Relaxed point defects in HgBe2Te3 (Pmn21)

Each is one defect in a periodic cell, named by the atoms that it adds and removes. Nearby atoms may have rearranged, and its site needn't be the most stable one. Unless it was free, the lattice is the bulk crystal's, which may come from another functional.

One interstitial H atom (Be16HHg8Te24, charge +1), loosely relaxed in r2SCAN+rVV10:
49
Lattice="-8.3006 0 5.8922 8.3006 0 5.8922 0 12.739 0" pbc="T T T"
Be 0.006 5.427 0.157
Be 0.018 9.25 0.154
Te -2.071 9.108 1.496
Te 2.084 9.145 1.498
Te -2.066 5.376 1.563
Te 2.074 5.369 1.558
Te 2.095 1.406 1.903
Te -2.001 1.479 1.858
Hg -2.359 11.616 2.507
Hg 2.082 11.552 2.796
Be 2.069 3.492 3.143
Be -2.072 7.295 3.147
Be 2.074 7.301 3.108
Be -2.082 3.513 3.182
Te -4.149 3.577 4.495
Te 0.007 3.563 4.493
Te 4.151 3.576 4.46
Te -4.144 7.362 4.52
Te 0.011 7.383 4.524
Te 4.151 7.358 4.493
Te -4.054 11.392 4.861
Te 3.969 11.387 4.909
H -1.673 11.454 4.91
Te 0.065 11.414 4.987
Hg -8.202 1.227 5.855
Hg 4.139 1.256 5.946
Hg -4.072 1.231 5.959
Be 4.153 5.426 6.048
Hg 0.07 1.309 6.101
Be -4.137 5.432 6.068
Be 0.012 5.432 6.055
Be 4.124 9.24 6.054
Be -4.113 9.269 6.059
Be 0.034 9.25 6.137
Te -2.064 5.363 7.45
Te 2.091 5.355 7.45
Te -2.068 9.181 7.445
Te 2.103 9.145 7.46
Te -2.067 1.32 7.882
Te 2.155 1.333 7.914
Be -2.078 3.465 9.006
Be 2.091 3.478 9.025
Be -2.072 7.296 8.988
Be 2.087 7.275 9.007
Hg -2.198 11.492 8.998
Hg 2.066 11.476 8.964
Te 0.003 3.591 10.339
Te 0.005 7.354 10.389
Te -0.034 11.368 10.774

One interstitial H atom (Be16HHg8Te24, charge -1), loosely relaxed in r2SCAN+rVV10:
49
Lattice="-8.3006 0 5.8922 8.3006 0 5.8922 0 12.739 0" pbc="T T T"
Be 0.004 5.394 0.105
Be -0.002 9.312 0.131
Hg 0.063 1.216 0.159
Te -2.063 5.361 1.5
Te -2.063 9.205 1.477
Te 2.003 5.366 1.586
Te 1.994 9.193 1.568
Te 2.251 1.402 1.81
Te -2.078 1.34 1.915
Be -2.044 7.318 3.01
Hg 2.09 11.633 2.953
Be 2.059 3.429 3.104
Be -2.13 3.463 3.088
Be 1.979 7.312 3.119
Hg -2.154 11.519 3.074
Te -4.148 7.393 4.316
Te -0.027 3.519 4.434
Te 4.147 3.559 4.456
Te -4.152 3.689 4.463
Te -0.046 7.369 4.514
Te 4.153 7.372 4.467
Te 0.027 11.419 4.838
Te 4.16 11.366 4.838
Te -4.139 11.231 4.988
Hg -4.142 1.163 5.379
Hg 4.149 1.191 5.933
Hg -0.065 1.217 6.049
Be -0.004 5.393 5.997
Be 4.15 5.436 6.007
Be 0.003 9.312 6.025
Be 4.151 9.265 6.037
Be -4.148 6.092 6.435
Be -4.151 8.495 6.49
H -4.15 7.282 7.237
Te 2.065 5.359 7.392
Te 2.068 9.202 7.365
Te -2.001 5.366 7.478
Te -1.99 9.196 7.462
Te -2.252 1.403 7.711
Te 2.073 1.339 7.808
Hg -2.055 11.635 8.848
Be 2.045 7.318 8.902
Be -2.064 3.432 9
Be 2.126 3.461 8.982
Be -1.977 7.314 9.01
Hg 2.19 11.517 8.962
Te 0.021 3.519 10.328
Te 0.051 7.37 10.404
Te 0.002 11.419 10.726

One interstitial H atom (Be16HHg8Te24, atomic moments summing to 0.6 μB), loosely relaxed in r2SCAN+rVV10:
49
Lattice="-8.3006 0 5.8922 8.3006 0 5.8922 0 12.739 0" pbc="T T T"
Be 0.034 5.438 0.171
Be 0.058 9.259 0.181
Te -2.003 9.134 1.509
Te -2.045 5.372 1.553
Te 2.109 5.351 1.557
Te 2.099 9.13 1.558
Te 2.057 1.367 1.972
Te -1.86 1.323 2.091
Hg 2.124 11.505 3.022
Be -2.021 3.495 3.113
Be 2.076 3.472 3.145
Be -2.042 7.305 3.091
Be 2.087 7.272 3.112
Te -4.117 3.582 4.434
Te 4.198 3.596 4.424
Te 0.027 3.568 4.516
Te -4.113 7.398 4.504
Te 0.02 7.354 4.517
Te 4.177 7.36 4.474
Te -0.223 11.277 4.658
H -2.284 11.417 4.877
Te 4.11 11.463 4.978
Te -4.067 11.466 5.246
Hg 0.053 1.048 5.786
Hg -8.27 1.186 5.894
Be -4.122 5.439 6.02
Be 4.193 5.438 6.023
Be 4.213 9.238 6.032
Hg 4.34 1.449 6.148
Be 0.039 5.433 6.069
Be 0.028 9.309 6.053
Hg -4.05 1.47 6.201
Be -4.111 9.223 6.155
Te -2.043 5.361 7.439
Te 2.125 5.369 7.45
Te 2.109 9.154 7.381
Te -2.016 9.16 7.46
Te 2.057 1.402 7.776
Te -1.89 1.33 7.877
Hg 5.027 11.568 8.167
Hg 2.218 11.549 8.866
Be -2.014 3.468 9.003
Be 2.085 3.474 9.008
Be -2.032 7.284 8.994
Be 2.109 7.315 8.979
Hg -2.139 11.495 9.002
Te 0.032 3.582 10.384
Te 0.049 7.359 10.39
Te 0.127 11.354 10.728
